Relaxed crystal structures

CuScSnS3 (Cmc21), relaxed in r2SCAN:
{"group": "Cmc2_1", "cell": {"a": 3.803, "b": 13.062, "c": 9.856}, "sites": [["Cu", "4a", 0, 0.0407, 0], ["Sc", "4a", 0, 0.496, 0.2575], ["Sn", "4a", 0, 0.2287, 0.4345], ["S", "4a", 0, 0.1232, 0.2066], ["S", "4a", 0, 0.1411, 0.812], ["S", "4a", 0, 0.4361, 0.0056]]}

Ga2Sn2S5 (Pna21), relaxed in r2SCAN:
{"group": "Pna2_1", "cell": {"a": 12.554, "b": 6.328, "c": 10.973}, "sites": [["Ga", "4a", 0.1815, 0.1546, 0], ["Ga", "4a", 0.2307, 0.6471, 0.1663], ["Sn", "4a", 0.0215, 0.4469, 0.5256], ["Sn", "4a", 0.0377, 0.0496, 0.297], ["S", "4a", 0.0059, 0.1438, 0.0588], ["S", "4a", 0.0597, 0.6469, 0.2416], ["S", "4a", 0.1736, 0.9802, 0.8157], ["S", "4a", 0.2131, 0.4904, 0.6424], ["S", "4a", 0.228, 0.4956, 0.9799]]}

AgAlSnS4 (P4122), relaxed in r2SCAN:
{"group": "P4_122", "cell": {"a": 7.423, "c": 10.497}, "sites": [["Al", "4a", 0, 0.2369, 0], ["Sn", "4b", 0.5, 0.2352, 0], ["Ag", "4c", 0.2544, 0.2544, 0.375], ["S", "8d", 0.9866, 0.2381, 0.2329], ["S", "8d", 0.5317, 0.2389, 0.245]]}

TlSnS3 (P-1), relaxed in r2SCAN:
{"group": "P-1", "cell": {"a": 6.692, "b": 6.688, "c": 7.778, "alpha": 114.8, "beta": 97.28, "gamma": 111.92}, "sites": [["Tl", "2i", 0.0791, 0.1435, 0.3402], ["Sn", "2i", 0.3013, 0.6009, 0.0783], ["S", "2i", 0.0234, 0.4947, 0.7775], ["S", "2i", 0.3674, 0.261, 0.0583], ["S", "2i", 0.4406, -0.0144, 0.614]]}

SnIrS (P21/c), relaxed in r2SCAN:
{"group": "P2_1/c", "cell": {"a": 6.26, "b": 6.2, "c": 6.274, "beta": 111.56}, "sites": [["Ir", "4e", 0.2025, 0.0138, 0.1946], ["Sn", "4e", 0.3535, 0.6327, 0.1258], ["S", "4e", 0.1481, 0.1307, 0.8168]]}

BaAu2SnS4 (C2221), relaxed in r2SCAN:
{"group": "C222_1", "cell": {"a": 6.7, "b": 11.179, "c": 11.154}, "sites": [["Ba", "4b", 0, 0.2222, 0.25], ["Au", "8c", 0.0063, 0.0923, 0.5954], ["Sn", "4a", 0.4953, 0, 0], ["S", "8c", 0.211, 0.3245, 0.0063], ["S", "8c", 0.217, 0.4879, 0.3227]]}
